Relaxed structures: Pn-3m SiC2N4(111) on P63/mmc WS2(0001)

1 cell of SiC2N4(111) on 9 of WS2(0001), with [01-1] along [11-20]; the film is strained by +1.2% and +1.2% in the plane and −2.9% along its normal. The learned potential PET-MAD placed the film on the substrate, for up to three pairs of terminations. DFT then relaxed up to 6 Å on each side of the interface, with the rest of the substrate held and the rest of the film rigid, and the same atoms of each slab alone.

The strained slab of Pn-3m SiC2N4(111) alone (20 C, 40 N and 10 Si atoms), relaxed in r2SCAN+rVV10:
70
Lattice="9.5022 0 0 -4.7511 8.2292 0 0 0 30.24" pbc="T T F"
N 6.236 0.528 7.215
C 1.725 7.597 7.347
N 1.95 6.4 7.43
N -0.167 0.398 7.493
N 7.478 3.061 7.491
C -1.029 3.701 7.569
N -0.064 4.45 7.592
Si 1.497 4.863 7.687
N 4.825 2.75 7.886
C 3.756 3.256 7.894
N 2.627 3.723 7.883
C -4.047 7.944 7.908
Si 6.33 1.976 8.1
N -3.09 7.194 8.355
N 6.577 1.645 9.695
Si -2.972 7.153 10.011
N -1.66 6.17 10.554
N 2.039 0.491 10.685
N 5.086 6.531 10.728
C 1.804 1.653 10.895
C 6.539 1.667 10.901
C -0.575 5.781 10.905
C 4.163 5.78 10.907
N 1.531 2.784 11.233
N 3.323 4.969 11.215
N 0.536 5.439 11.235
Si 1.798 4.397 11.732
N 6.533 1.657 12.102
N 1.804 4.406 13.417
Si 6.545 1.655 13.788
N 7.806 0.614 14.291
N 5.007 1.095 14.297
N 6.829 3.269 14.286
C 4.163 0.294 14.629
C 8.927 0.295 14.627
C 1.788 4.41 14.623
C 6.556 4.396 14.617
N -1.428 7.712 14.937
N 6.282 5.527 14.955
N -4.215 8.182 14.957
Si -2.953 7.14 15.454
N 1.782 4.4 15.824
N -2.947 7.149 17.139
Si 1.794 4.399 17.51
N 3.055 3.357 18.013
N 0.256 3.838 18.019
N 2.078 6.012 18.008
C 4.176 3.038 18.349
C 1.804 7.139 18.34
C -2.963 7.153 18.345
C -0.589 3.037 18.351
N 6.338 0.071 18.578
N 8.025 2.27 18.612
N 5.287 2.657 18.609
Si 6.541 1.647 19.225
N -2.989 7.16 19.549
N 6.548 1.57 20.86
Si -2.832 7.096 21.184
C 1.586 1.62 21.739
N 1.351 2.829 21.703
Si 1.959 4.348 21.656
N 3.561 4.598 21.713
N 0.938 5.618 21.725
C -0.223 6.024 21.674
N -1.303 6.511 21.666
N 1.713 0.443 21.826
C 4.518 5.366 21.753
N 5.472 6.064 21.833
C 6.272 2.106 21.966
N 6.016 2.53 23.046
